Relaxed surfaces of WCoSi (Ama2)

Miller indices refer to the conventional cell with roughly a = 7.6 Å, b = 8.1 Å, c = 4.7 Å. A slab's termination, or an adsorbate's site, needn't be the most stable one. Unless it was free, the lattice is the bulk crystal's, which may come from another functional.

A (011) slab (12 Co, 12 Si and 12 W atoms), relaxed in r2SCAN with the first 17 atoms held:
36
Lattice="4.6895 0 0 0 7.558 0 0 0 26.1139" pbc="T T F"
Co 4.681 1.89 6.11
Si 2.324 1.89 6.17
Si 3.525 5.669 6.804
W 1.149 4.255 6.88
W 1.149 7.082 6.88
W 3.513 0.452 8.054
Co 1.071 1.89 8.14
W 3.513 3.327 8.054
Co 2.365 5.669 8.861
Co 4.688 5.669 8.891
Si 1.219 3.781 9.407
Si 1.219 7.556 9.407
Co 2.252 1.89 10.175
Si 4.536 1.89 10.193
W 3.526 4.268 10.813
W 3.526 7.069 10.813
Si 1.192 5.669 10.968
W 1.164 0.498 12.155
Co 3.467 1.89 12.2
W 1.164 3.281 12.155
Co 0.006 5.669 12.875
Co 2.35 5.669 12.92
Si 3.557 0.007 13.448
Si 3.557 3.772 13.448
Si 2.209 1.89 14.308
Co 4.64 1.89 14.272
W 1.172 4.264 14.828
W 1.172 7.073 14.828
Si 3.542 5.669 14.985
W 3.525 0.468 16.168
W 3.525 3.311 16.168
Co 1.171 1.89 16.363
Co 2.355 5.669 16.847
Co 4.635 5.669 16.92
Si 1.163 3.844 17.39
Si 1.163 7.493 17.39

A (011) slab (12 Co, 12 Si and 12 W atoms), relaxed in r2SCAN with the first 19 atoms held:
36
Lattice="4.6895 0 0 0 7.558 0 0 0 26.1139" pbc="T T F"
Si 1.167 3.841 6.222
Si 1.167 7.496 6.222
Co 4.641 5.669 6.691
Co 2.36 5.669 6.759
Co 1.172 1.89 7.257
W 3.529 0.469 7.446
W 3.529 3.31 7.446
Si 3.544 5.669 8.623
W 1.177 4.261 8.78
W 1.177 7.076 8.78
Si 2.215 1.89 9.312
Co 4.638 1.89 9.354
Si 3.563 0 10.175
Si 3.563 3.779 10.175
Co 0.019 5.669 10.713
Co 2.354 5.669 10.68
Co 3.453 1.89 11.436
W 1.163 0.489 11.461
W 1.163 3.29 11.461
Si 1.191 5.669 12.647
W 3.525 4.27 12.796
W 3.525 7.067 12.796
Co 2.25 1.89 13.447
Si 4.519 1.89 13.442
Si 1.216 3.781 14.209
Si 1.216 7.557 14.209
Co 4.685 5.669 14.722
Co 2.362 5.669 14.751
Co 1.068 1.89 15.479
W 3.508 0.45 15.563
W 3.508 3.329 15.563
W 1.145 4.255 16.735
W 1.145 7.082 16.735
Si 3.52 5.669 16.809
Si 2.321 1.89 17.447
Co 4.677 1.89 17.508

A (011) slab with H added as an adsorbate (24 Co, 1 H, 24 Si and 24 W atoms), relaxed in r2SCAN with the first 38 atoms held:
73
Lattice="4.6895 7.558 0 -4.6895 7.558 0 0 0 26.1139" pbc="T T F"
Si 1.167 3.841 6.222
Si -3.522 7.496 6.222
Si 1.167 7.496 6.222
Si 1.167 11.399 6.222
Co -0.048 5.669 6.691
Co -0.048 13.227 6.691
Co -2.33 5.669 6.759
Co 2.36 5.669 6.759
Co 1.172 1.89 7.257
Co 1.172 9.448 7.257
W -1.161 3.31 7.446
W -1.161 8.027 7.446
W 3.529 8.027 7.446
W -1.161 10.868 7.446
Si -1.146 5.669 8.623
Si -1.146 13.227 8.623
W 1.177 4.261 8.78
W -3.512 7.076 8.78
W 1.177 7.076 8.78
W 1.177 11.819 8.78
Si -2.475 9.448 9.312
Si 2.215 9.448 9.312
Co -0.051 1.89 9.354
Co -0.051 9.448 9.354
Si -1.126 3.779 10.175
Si -1.126 7.558 10.175
Si 3.563 7.558 10.175
Si -1.126 11.337 10.175
Co -2.335 5.669 10.68
Co 0.019 5.669 10.713
Co 2.354 5.669 10.68
Co 0.019 13.227 10.713
Co -1.237 9.448 11.436
Co 3.453 9.448 11.436
W 1.163 3.29 11.461
W -3.527 8.047 11.461
W 1.163 8.047 11.461
W 1.163 10.848 11.461
Si -3.501 5.668 12.645
Si 1.191 5.669 12.647
W -1.163 4.272 12.794
W -1.163 7.068 12.794
W 3.524 7.067 12.797
W -1.164 11.825 12.797
Si -0.173 1.892 13.441
Si -0.169 9.445 13.442
Co 2.246 9.449 13.446
Co -2.436 9.445 13.451
Si 1.22 3.781 14.206
Si -3.488 7.558 14.203
Si 1.225 7.551 14.213
Si 1.211 11.337 14.207
Co -2.33 5.677 14.738
Co 0 5.681 14.731
Co 2.368 5.658 14.748
Co -0.004 13.22 14.724
Co 1.058 1.895 15.474
W -1.18 3.341 15.541
W -1.194 8.013 15.548
Co 1.064 9.434 15.482
W 3.503 8.008 15.563
W -1.18 10.875 15.59
W 1.132 4.249 16.739
W -3.561 7.082 16.728
W 1.146 11.825 16.725
Si -1.199 5.659 16.799
Si 3.498 5.672 16.81
W 1.085 7.101 16.775
Si -2.366 9.423 17.448
Si 2.356 9.516 17.414
Co -0.007 1.937 17.505
Co 0.019 9.345 17.55
H 0.29 7.888 18.285

A (011) slab with H added as an adsorbate (24 Co, 1 H, 24 Si and 24 W atoms), relaxed in r2SCAN with the first 34 atoms held:
73
Lattice="4.6895 7.558 0 -4.6895 7.558 0 0 0 26.1139" pbc="T T F"
Co -0.008 1.89 6.11
Co -0.008 9.448 6.11
Si -2.366 9.448 6.17
Si 2.324 9.448 6.17
Si -1.165 5.669 6.804
Si -1.165 13.227 6.804
W 1.149 4.255 6.88
W -3.54 7.082 6.88
W 1.149 7.082 6.88
W 1.149 11.813 6.88
Co 1.071 1.89 8.14
W -1.177 3.327 8.054
W -1.177 8.01 8.054
W 3.513 8.01 8.054
Co 1.071 9.448 8.14
W -1.177 10.885 8.054
Co -2.325 5.669 8.861
Co -0.001 5.669 8.891
Co 2.365 5.669 8.861
Co -0.001 13.227 8.891
Si 1.219 3.781 9.407
Si -3.47 7.556 9.407
Si 1.219 7.556 9.407
Si 1.219 11.339 9.407
Si -0.154 1.89 10.193
Co -2.438 9.448 10.175
Si -0.154 9.448 10.193
Co 2.252 9.448 10.175
W -1.164 4.268 10.813
W -1.164 7.069 10.813
W 3.526 7.069 10.813
W -1.164 11.826 10.813
Si -3.498 5.669 10.968
Si 1.192 5.669 10.968
W 1.163 3.281 12.154
W -3.524 8.056 12.156
W 1.163 8.056 12.154
Co -1.223 9.448 12.202
Co 3.466 9.448 12.202
W 1.166 10.84 12.157
Co -2.34 5.669 12.916
Co 0.004 5.669 12.87
Co 2.348 5.669 12.923
Co 0.007 13.227 12.876
Si -1.137 3.781 13.45
Si -1.137 7.557 13.45
Si 3.557 7.565 13.449
Si -1.132 11.331 13.449
Co -0.048 1.901 14.27
Si -2.479 9.446 14.305
Co -0.049 9.437 14.271
Si 2.21 9.45 14.305
W 1.162 4.262 14.824
W -3.511 7.072 14.828
W 1.162 7.076 14.824
W 1.179 11.824 14.828
Si -1.141 5.669 15.026
Si -1.143 13.227 14.978
W -1.149 3.305 16.161
W -1.149 8.034 16.161
W 3.529 8.03 16.155
W -1.161 10.867 16.155
Co -3.513 9.447 16.359
Co 1.176 9.45 16.359
Co 2.357 5.67 16.826
Co -2.348 5.67 16.894
Co -0.059 13.228 16.915
Co -0.033 5.67 16.996
Si 1.199 3.837 17.389
Si -3.555 7.501 17.386
Si 1.199 7.502 17.389
Si 1.134 11.397 17.386
H -1.217 5.67 18.049

A (011) slab with N added as an adsorbate (24 Co, 1 N, 24 Si and 24 W atoms), relaxed in r2SCAN with the first 38 atoms held:
73
Lattice="4.6895 7.558 0 -4.6895 7.558 0 0 0 26.1139" pbc="T T F"
Si 1.167 3.841 6.222
Si -3.522 7.496 6.222
Si 1.167 7.496 6.222
Si 1.167 11.399 6.222
Co -0.048 5.669 6.691
Co -0.048 13.227 6.691
Co -2.33 5.669 6.759
Co 2.36 5.669 6.759
Co 1.172 1.89 7.257
Co 1.172 9.448 7.257
W -1.161 3.31 7.446
W -1.161 8.027 7.446
W 3.529 8.027 7.446
W -1.161 10.868 7.446
Si -1.146 5.669 8.623
Si -1.146 13.227 8.623
W 1.177 4.261 8.78
W -3.512 7.076 8.78
W 1.177 7.076 8.78
W 1.177 11.819 8.78
Si -2.475 9.448 9.312
Si 2.215 9.448 9.312
Co -0.051 1.89 9.354
Co -0.051 9.448 9.354
Si -1.126 3.779 10.175
Si -1.126 7.558 10.175
Si 3.563 7.558 10.175
Si -1.126 11.337 10.175
Co -2.335 5.669 10.68
Co 0.019 5.669 10.713
Co 2.354 5.669 10.68
Co 0.019 13.227 10.713
Co -1.237 9.448 11.436
Co 3.453 9.448 11.436
W 1.163 3.29 11.461
W -3.527 8.047 11.461
W 1.163 8.047 11.461
W 1.163 10.848 11.461
Si -3.502 5.669 12.646
Si 1.194 5.669 12.654
W -1.16 4.271 12.795
W -1.16 7.066 12.795
W 3.52 7.065 12.8
W -1.17 11.83 12.8
Si -0.172 1.893 13.442
Co -2.442 9.441 13.439
Si -0.172 9.444 13.442
Co 2.247 9.454 13.439
Si 1.217 3.78 14.217
Si -3.479 7.557 14.204
Si 1.217 7.557 14.217
Si 1.21 11.338 14.204
Co -2.321 5.669 14.734
Co 0.007 5.669 14.744
Co 0.001 13.227 14.716
Co 2.367 5.669 14.811
Co 1.077 1.9 15.474
W -1.193 3.317 15.545
W -1.193 8.02 15.545
W 3.518 8.011 15.549
Co 1.077 9.437 15.474
W -1.171 10.884 15.549
W -3.535 7.08 16.727
W 1.155 11.815 16.727
W 1.165 4.249 16.799
Si -1.202 5.669 16.774
W 1.165 7.088 16.799
Si -1.071 13.227 16.903
Si -2.373 9.419 17.445
Si 2.317 9.476 17.445
Co -0.02 1.928 17.503
Co -0.02 9.409 17.503
N 2.079 5.669 17.857

A (011) slab with N added as an adsorbate (24 Co, 1 N, 24 Si and 24 W atoms), relaxed in r2SCAN with the first 34 atoms held:
73
Lattice="4.6895 7.558 0 -4.6895 7.558 0 0 0 26.1139" pbc="T T F"
Co -0.008 1.89 6.11
Co -0.008 9.448 6.11
Si -2.366 9.448 6.17
Si 2.324 9.448 6.17
Si -1.165 5.669 6.804
Si -1.165 13.227 6.804
W 1.149 4.255 6.88
W -3.54 7.082 6.88
W 1.149 7.082 6.88
W 1.149 11.813 6.88
Co 1.071 1.89 8.14
W -1.177 3.327 8.054
W -1.177 8.01 8.054
W 3.513 8.01 8.054
Co 1.071 9.448 8.14
W -1.177 10.885 8.054
Co -2.325 5.669 8.861
Co -0.001 5.669 8.891
Co 2.365 5.669 8.861
Co -0.001 13.227 8.891
Si 1.219 3.781 9.407
Si -3.47 7.556 9.407
Si 1.219 7.556 9.407
Si 1.219 11.339 9.407
Si -0.154 1.89 10.193
Co -2.438 9.448 10.175
Si -0.154 9.448 10.193
Co 2.252 9.448 10.175
W -1.164 4.268 10.813
W -1.164 7.069 10.813
W 3.526 7.069 10.813
W -1.164 11.826 10.813
Si -3.498 5.669 10.968
Si 1.192 5.669 10.968
W 1.16 3.277 12.163
W -3.529 8.06 12.163
W 1.167 8.056 12.154
Co -1.23 9.448 12.19
Co 3.467 9.448 12.209
W 1.167 10.839 12.154
Co -2.339 5.679 12.917
Co 0.007 5.669 12.875
Co 2.35 5.658 12.917
Co 0.007 13.226 12.875
Si -1.134 7.576 13.433
Si -1.134 11.319 13.433
Si -1.139 3.773 13.451
Si 3.55 7.564 13.451
Co -0.045 9.448 14.245
Co -0.066 1.89 14.308
Si -2.488 9.448 14.334
Si 2.217 9.448 14.345
W 1.175 4.263 14.841
W -3.515 7.074 14.841
W 1.176 7.07 14.822
W 1.176 11.825 14.822
Si -1.137 5.706 14.966
Si -1.137 13.189 14.966
W -1.119 3.344 16.249
W -1.165 8.032 16.156
W 3.571 7.993 16.249
W -1.165 10.863 16.156
Co 1.104 9.448 16.343
Co 1.144 1.89 16.473
Co -2.301 5.575 16.826
Co 2.389 5.762 16.826
Co -0.011 5.615 16.9
Co -0.011 13.28 16.9
N -0.625 1.89 17.385
Si 1.339 3.916 17.444
Si -3.35 7.421 17.444
Si 1.11 7.506 17.392
Si 1.11 11.389 17.392

A (001) slab (16 Co, 16 Si and 16 W atoms), relaxed in r2SCAN with the first 26 atoms held:
48
Lattice="7.558 0 0 0 8.1282 0 0 0 24.0198" pbc="T T F"
Si 5.669 3.486 6.22
Si 1.89 4.642 6.22
Si 0 0 7.005
Si 3.779 0 7.005
Co 5.669 1.284 7.15
Co 1.89 6.844 7.15
W 0.458 2.735 7.257
W 3.321 2.735 7.257
W 4.237 5.394 7.257
W 7.1 5.394 7.257
Si 1.89 0.755 8.391
Si 5.669 7.373 8.391
Co 5.669 3.282 8.457
Co 1.89 4.846 8.457
Si 0 4.064 9.417
Si 3.779 4.064 9.417
W 4.268 1.342 9.501
W 7.069 1.342 9.501
W 0.489 6.786 9.501
W 3.29 6.786 9.501
Co 1.89 2.765 9.584
Co 5.669 5.364 9.584
Co 1.89 0.725 10.72
Co 5.669 7.403 10.72
Si 5.669 3.288 10.8
Si 1.89 4.84 10.8
Si 0 0 11.726
Si 3.779 0 11.726
Co 5.669 1.326 11.911
W 0.489 2.735 11.853
W 3.291 2.735 11.853
W 4.268 5.393 11.853
W 7.07 5.393 11.853
Co 1.89 6.802 11.911
Si 1.89 0.751 13.073
Co 5.669 3.376 13.101
Co 1.89 4.752 13.101
Si 5.669 7.377 13.073
W 4.232 1.338 14.058
W 7.105 1.338 14.058
W 0.453 6.79 14.058
W 3.326 6.79 14.058
Si 0 4.064 14.207
Si 3.779 4.064 14.207
Co 1.89 2.6 14.254
Co 5.669 5.528 14.254
Co 1.89 0.265 15.233
Co 5.669 7.863 15.233

A (001) slab (16 Co, 16 Si and 16 W atoms), relaxed in r2SCAN with the first 26 atoms held:
48
Lattice="7.558 0 0 0 8.1282 0 0 0 24.0198" pbc="T T F"
Co 1.89 0.265 6.278
Co 5.669 7.863 6.278
Co 1.89 2.607 7.266
Si 0 4.064 7.327
Si 3.779 4.064 7.327
Co 5.669 5.522 7.266
W 4.235 1.34 7.454
W 7.102 1.34 7.454
W 0.456 6.789 7.454
W 3.323 6.789 7.454
Si 1.89 0.758 8.434
Co 5.669 3.373 8.43
Co 1.89 4.755 8.43
Si 5.669 7.37 8.434
Co 5.669 1.3 9.596
Co 1.89 6.829 9.596
W 0.489 2.722 9.679
W 3.29 2.722 9.679
W 4.268 5.407 9.679
W 7.069 5.407 9.679
Si 0 0 9.763
Si 3.779 0 9.763
Si 5.669 3.288 10.72
Si 1.89 4.84 10.72
Co 1.89 0.725 10.8
Co 5.669 7.403 10.8
Co 1.89 2.767 11.946
Co 5.669 5.362 11.946
W 4.267 1.327 12.029
W 7.07 1.327 12.029
W 0.488 6.801 12.029
W 3.291 6.801 12.029
Si 0 4.064 12.053
Si 3.779 4.064 12.053
Si 1.89 0.759 13.135
Co 5.669 3.279 13.053
Co 1.89 4.849 13.053
Si 5.669 7.369 13.135
W 0.457 2.746 14.252
W 3.322 2.746 14.252
W 4.236 5.382 14.252
W 7.101 5.382 14.252
Co 5.669 1.284 14.373
Co 1.89 6.844 14.373
Si 0 0 14.517
Si 3.779 0 14.517
Si 5.669 3.484 15.294
Si 1.89 4.644 15.294

A (001) slab with H added as an adsorbate (16 Co, 1 H, 16 Si and 16 W atoms), relaxed in r2SCAN with the first 26 atoms held:
49
Lattice="7.558 0 0 0 8.1282 0 0 0 24.0198" pbc="T T F"
Si 5.669 3.486 6.22
Si 1.89 4.642 6.22
Si 0 0 7.005
Si 3.779 0 7.005
Co 5.669 1.284 7.15
Co 1.89 6.844 7.15
W 0.458 2.735 7.257
W 3.321 2.735 7.257
W 4.237 5.394 7.257
W 7.1 5.394 7.257
Si 1.89 0.755 8.391
Si 5.669 7.373 8.391
Co 5.669 3.282 8.457
Co 1.89 4.846 8.457
Si 0 4.064 9.417
Si 3.779 4.064 9.417
W 4.268 1.342 9.501
W 7.069 1.342 9.501
W 0.489 6.786 9.501
W 3.29 6.786 9.501
Co 1.89 2.765 9.584
Co 5.669 5.364 9.584
Co 1.89 0.725 10.72
Co 5.669 7.403 10.72
Si 5.669 3.288 10.8
Si 1.89 4.84 10.8
Si 0.003 0.006 11.731
Si 3.776 0.006 11.731
Co 5.669 1.327 11.906
W 0.489 2.724 11.858
W 3.29 2.724 11.858
W 4.269 5.391 11.851
W 7.068 5.391 11.851
Co 1.89 6.804 11.912
Si 1.89 0.756 13.083
Co 5.669 3.377 13.085
Co 1.89 4.746 13.096
Si 5.669 7.37 13.064
W 4.241 1.343 14.07
W 7.096 1.343 14.07
W 0.447 6.785 14.062
W 3.332 6.785 14.062
Si 3.783 4.064 14.202
Si 7.554 4.064 14.202
Co 1.89 2.6 14.264
Co 5.669 5.523 14.254
Co 1.89 0.236 15.242
Co 5.669 7.802 15.222
H 5.669 1.331 15.536

A (001) slab with H added as an adsorbate (16 Co, 1 H, 16 Si and 16 W atoms), relaxed in r2SCAN with the first 26 atoms held:
49
Lattice="7.558 0 0 0 8.1282 0 0 0 24.0198" pbc="T T F"
Si 5.669 3.486 6.22
Si 1.89 4.642 6.22
Si 0 0 7.005
Si 3.779 0 7.005
Co 5.669 1.284 7.15
Co 1.89 6.844 7.15
W 0.458 2.735 7.257
W 3.321 2.735 7.257
W 4.237 5.394 7.257
W 7.1 5.394 7.257
Si 1.89 0.755 8.391
Si 5.669 7.373 8.391
Co 5.669 3.282 8.457
Co 1.89 4.846 8.457
Si 0 4.064 9.417
Si 3.779 4.064 9.417
W 4.268 1.342 9.501
W 7.069 1.342 9.501
W 0.489 6.786 9.501
W 3.29 6.786 9.501
Co 1.89 2.765 9.584
Co 5.669 5.364 9.584
Co 1.89 0.725 10.72
Co 5.669 7.403 10.72
Si 5.669 3.288 10.8
Si 1.89 4.84 10.8
Si 3.782 0.002 11.731
Si 7.555 0.002 11.731
W 0.487 2.728 11.848
W 3.292 2.728 11.848
Co 5.669 1.328 11.909
W 4.267 5.396 11.86
W 7.07 5.396 11.86
Co 1.89 6.801 11.905
Si 1.89 0.76 13.061
Co 5.669 3.374 13.101
Co 1.89 4.749 13.1
Si 5.669 7.341 13.081
W 4.239 1.344 14.064
W 7.098 1.344 14.064
W 0.468 6.796 14.052
W 3.311 6.796 14.052
Co 1.89 2.602 14.249
Si 0.001 4.048 14.199
Si 3.778 4.048 14.199
Co 5.669 5.493 14.334
Co 1.89 0.288 15.223
Co 5.669 7.853 15.205
H 5.669 6.233 15.744

A (001) slab with H added as an adsorbate (16 Co, 1 H, 16 Si and 16 W atoms), relaxed in r2SCAN with the first 26 atoms held:
49
Lattice="7.558 0 0 0 8.1282 0 0 0 24.0198" pbc="T T F"
Co 1.89 0.265 6.278
Co 5.669 7.863 6.278
Co 1.89 2.607 7.266
Si 0 4.064 7.327
Si 3.779 4.064 7.327
Co 5.669 5.522 7.266
W 4.235 1.34 7.454
W 7.102 1.34 7.454
W 0.456 6.789 7.454
W 3.323 6.789 7.454
Si 1.89 0.758 8.434
Co 5.669 3.373 8.43
Co 1.89 4.755 8.43
Si 5.669 7.37 8.434
Co 5.669 1.3 9.596
Co 1.89 6.829 9.596
W 0.489 2.722 9.679
W 3.29 2.722 9.679
W 4.268 5.407 9.679
W 7.069 5.407 9.679
Si 0 0 9.763
Si 3.779 0 9.763
Si 5.669 3.288 10.72
Si 1.89 4.84 10.72
Co 1.89 0.725 10.8
Co 5.669 7.403 10.8
Co 1.89 2.772 11.941
W 4.265 1.338 12.017
W 7.071 1.338 12.017
Co 5.669 5.363 11.961
W 0.496 6.795 12.039
W 3.282 6.795 12.039
Si 0.002 4.077 12.069
Si 3.777 4.077 12.069
Co 5.668 3.277 13.04
Si 1.889 0.774 13.129
Co 1.888 4.852 13.062
Si 5.669 7.389 13.084
Co 5.668 1.244 14.328
W 0.476 2.779 14.261
W 3.3 2.779 14.262
W 4.307 5.378 14.319
W 7.028 5.377 14.317
Co 1.889 6.869 14.369
Si 0 0.004 14.48
Si 3.777 0.004 14.48
Si 5.667 3.322 15.265
Si 1.889 4.695 15.299
H 5.667 6.012 15.49

A (001) slab with N added as an adsorbate (16 Co, 1 N, 16 Si and 16 W atoms), relaxed in r2SCAN with the first 26 atoms held:
49
Lattice="7.558 0 0 0 8.1282 0 0 0 24.0198" pbc="T T F"
Si 5.669 3.486 6.22
Si 1.89 4.642 6.22
Si 0 0 7.005
Si 3.779 0 7.005
Co 5.669 1.284 7.15
Co 1.89 6.844 7.15
W 0.458 2.735 7.257
W 3.321 2.735 7.257
W 4.237 5.394 7.257
W 7.1 5.394 7.257
Si 1.89 0.755 8.391
Si 5.669 7.373 8.391
Co 5.669 3.282 8.457
Co 1.89 4.846 8.457
Si 0 4.064 9.417
Si 3.779 4.064 9.417
W 4.268 1.342 9.501
W 7.069 1.342 9.501
W 0.489 6.786 9.501
W 3.29 6.786 9.501
Co 1.89 2.765 9.584
Co 5.669 5.364 9.584
Co 1.89 0.725 10.72
Co 5.669 7.403 10.72
Si 5.669 3.288 10.8
Si 1.89 4.84 10.8
Si 3.779 0 11.723
Si 0 0 11.751
W 0.492 2.741 11.827
W 7.067 5.387 11.827
Co 5.682 1.319 11.923
W 3.297 2.727 11.852
W 4.262 5.401 11.851
Co 1.877 6.809 11.923
Si 1.905 0.761 13.062
Co 5.656 3.36 13.106
Co 1.903 4.768 13.106
Si 5.656 7.367 13.062
W 4.257 1.318 14.075
W 7.187 1.396 14.094
W 0.375 6.731 14.095
W 3.304 6.811 14.074
Co 1.95 2.63 14.235
Si 0 4.064 14.17
Si 3.78 4.065 14.197
Co 5.612 5.499 14.235
Co 1.857 0.38 15.244
Co 5.703 7.748 15.244
N 0.001 0.001 15.49

A (001) slab with N added as an adsorbate (16 Co, 1 N, 16 Si and 16 W atoms), relaxed in r2SCAN with the first 26 atoms held:
49
Lattice="7.558 0 0 0 8.1282 0 0 0 24.0198" pbc="T T F"
Si 5.669 3.486 6.22
Si 1.89 4.642 6.22
Si 0 0 7.005
Si 3.779 0 7.005
Co 5.669 1.284 7.15
Co 1.89 6.844 7.15
W 0.458 2.735 7.257
W 3.321 2.735 7.257
W 4.237 5.394 7.257
W 7.1 5.394 7.257
Si 1.89 0.755 8.391
Si 5.669 7.373 8.391
Co 5.669 3.282 8.457
Co 1.89 4.846 8.457
Si 0 4.064 9.417
Si 3.779 4.064 9.417
W 4.268 1.342 9.501
W 7.069 1.342 9.501
W 0.489 6.786 9.501
W 3.29 6.786 9.501
Co 1.89 2.765 9.584
Co 5.669 5.364 9.584
Co 1.89 0.725 10.72
Co 5.669 7.403 10.72
Si 5.669 3.288 10.8
Si 1.89 4.84 10.8
Si 3.78 0.011 11.738
Si 7.557 0.011 11.738
W 0.49 2.733 11.84
W 3.289 2.733 11.84
W 4.268 5.398 11.85
W 7.069 5.398 11.85
Co 1.889 6.804 11.904
Co 5.668 1.306 11.974
Co 5.669 3.396 13.033
Si 1.89 0.742 13.059
Co 1.889 4.757 13.101
Si 5.668 7.356 13.07
W 0.414 6.788 14.069
W 3.364 6.788 14.07
W 4.216 1.37 14.17
W 7.12 1.369 14.169
Co 1.89 2.597 14.231
Si 3.78 4.068 14.187
Si 7.557 4.068 14.187
Co 5.668 5.468 14.249
Co 1.889 0.269 15.21
Co 5.667 7.683 15.225
N 5.669 1.425 15.426
